Relaxed crystal structures

La2Ni8B2H (Cmm2), relaxed in r2SCAN:
{"group": "Cmm2", "cell": {"a": 5.085, "b": 8.927, "c": 6.929}, "sites": [["La", "2a", 0, 0, 0], ["La", "2a", 0, 0, 0.4983], ["Ni", "4e", 0, 0.3174, 0.0023], ["Ni", "2b", 0, 0.5, 0.2938], ["Ni", "2b", 0, 0.5, 0.7083], ["Ni", "4c", 0.25, 0.25, 0.2995], ["Ni", "4c", 0.25, 0.25, 0.7005], ["B", "4e", 0, 0.3352, 0.5006], ["H", "2b", 0, 0.5, 0.9543]]}

LuNi4In (F-43m), relaxed in r2SCAN:
{"group": "F-43m", "cell": {"a": 6.922}, "sites": [["Lu", "4a", 0, 0, 0], ["In", "4c", 0.25, 0.25, 0.25], ["Ni", "16e", 0.6242, 0.6242, 0.6242]]}

Ni4ZnIn (Amm2), relaxed in r2SCAN:
{"group": "Amm2", "cell": {"a": 3.55, "b": 3.759, "c": 11.092}, "sites": [["Ni", "2a", 0, 0, 0.5], ["Ni", "2b", 0.5, 0, 0.0012], ["Ni", "2a", 0, 0, 0.1731], ["Ni", "2a", 0, 0, 0.8481], ["In", "2b", 0.5, 0, 0.6681], ["Zn", "2b", 0.5, 0, 0.3506]]}

Ni4ZnGa (Amm2), relaxed in r2SCAN:
{"group": "Amm2", "cell": {"a": 3.412, "b": 3.658, "c": 10.83}, "sites": [["Ni", "2a", 0, 0, 0.5005], ["Ni", "2b", 0.5, 0, 0], ["Ni", "2a", 0, 0, 0.1663], ["Ni", "2a", 0, 0, 0.8334], ["Ga", "2b", 0.5, 0, 0.6595], ["Zn", "2b", 0.5, 0, 0.3399]]}

MnNi4Pt (Amm2), relaxed in r2SCAN:
{"group": "Amm2", "cell": {"a": 3.628, "b": 3.627, "c": 10.848}, "sites": [["Ni", "2a", 0, 0, 0.5019], ["Ni", "2b", 0.5, 0, 0], ["Ni", "2a", 0, 0, 0.1661], ["Ni", "2a", 0, 0, 0.8405], ["Pt", "2b", 0.5, 0, 0.6688], ["Mn", "2b", 0.5, 0, 0.3407]]}

TiNi4Zn (Amm2), relaxed in PBE:
{"group": "Amm2", "cell": {"a": 3.564, "b": 3.645, "c": 11.047}, "sites": [["Ni", "2a", 0, 0, 0.5], ["Ni", "2b", 0.5, 0, 0.0033], ["Ni", "2a", 0, 0, 0.1644], ["Ni", "2a", 0, 0, 0.8339], ["Ti", "2b", 0.5, 0, 0.6566], ["Zn", "2b", 0.5, 0, 0.3405]]}

TiTaNi4 (P4/mmm), relaxed in r2SCAN:
{"group": "P4/mmm", "cell": {"a": 3.105, "c": 7.822}, "sites": [["Ta", "1a", 0, 0, 0], ["Ti", "1d", 0.5, 0.5, 0.5], ["Ni", "2g", 0, 0, 0.3362], ["Ni", "2h", 0.5, 0.5, 0.167]]}

TaNbNi4 (P4/mmm), relaxed in r2SCAN:
{"group": "P4/mmm", "cell": {"a": 3.15, "c": 7.827}, "sites": [["Ta", "1a", 0, 0, 0], ["Nb", "1d", 0.5, 0.5, 0.5], ["Ni", "2g", 0, 0, 0.3327], ["Ni", "2h", 0.5, 0.5, 0.1663]]}

LiNi4Ga (Amm2), relaxed in PBE:
{"group": "Amm2", "cell": {"a": 3.55, "b": 3.63, "c": 10.576}, "sites": [["Ni", "2a", 0, 0, 0.4997], ["Ni", "2b", 0.5, 0, 0], ["Ni", "2a", 0, 0, 0.1663], ["Ni", "2a", 0, 0, 0.8354], ["Ga", "2b", 0.5, 0, 0.6641], ["Li", "2b", 0.5, 0, 0.3402]]}

LaNi4Si (Cmmm), relaxed in PBE:
{"group": "Cmmm", "cell": {"a": 5.249, "b": 8.315, "c": 3.987}, "sites": [["La", "2a", 0, 0, 0], ["Ni", "4i", 0, 0.3428, 0], ["Ni", "4f", 0.25, 0.25, 0.5], ["Si", "2c", 0.5, 0, 0.5]]}

YNi4Si (Cmmm), relaxed in r2SCAN:
{"group": "Cmmm", "cell": {"a": 5.028, "b": 8.115, "c": 3.912}, "sites": [["Y", "2a", 0, 0, 0], ["Ni", "4i", 0, 0.3416, 0], ["Ni", "4f", 0.25, 0.25, 0.5], ["Si", "2c", 0.5, 0, 0.5]]}
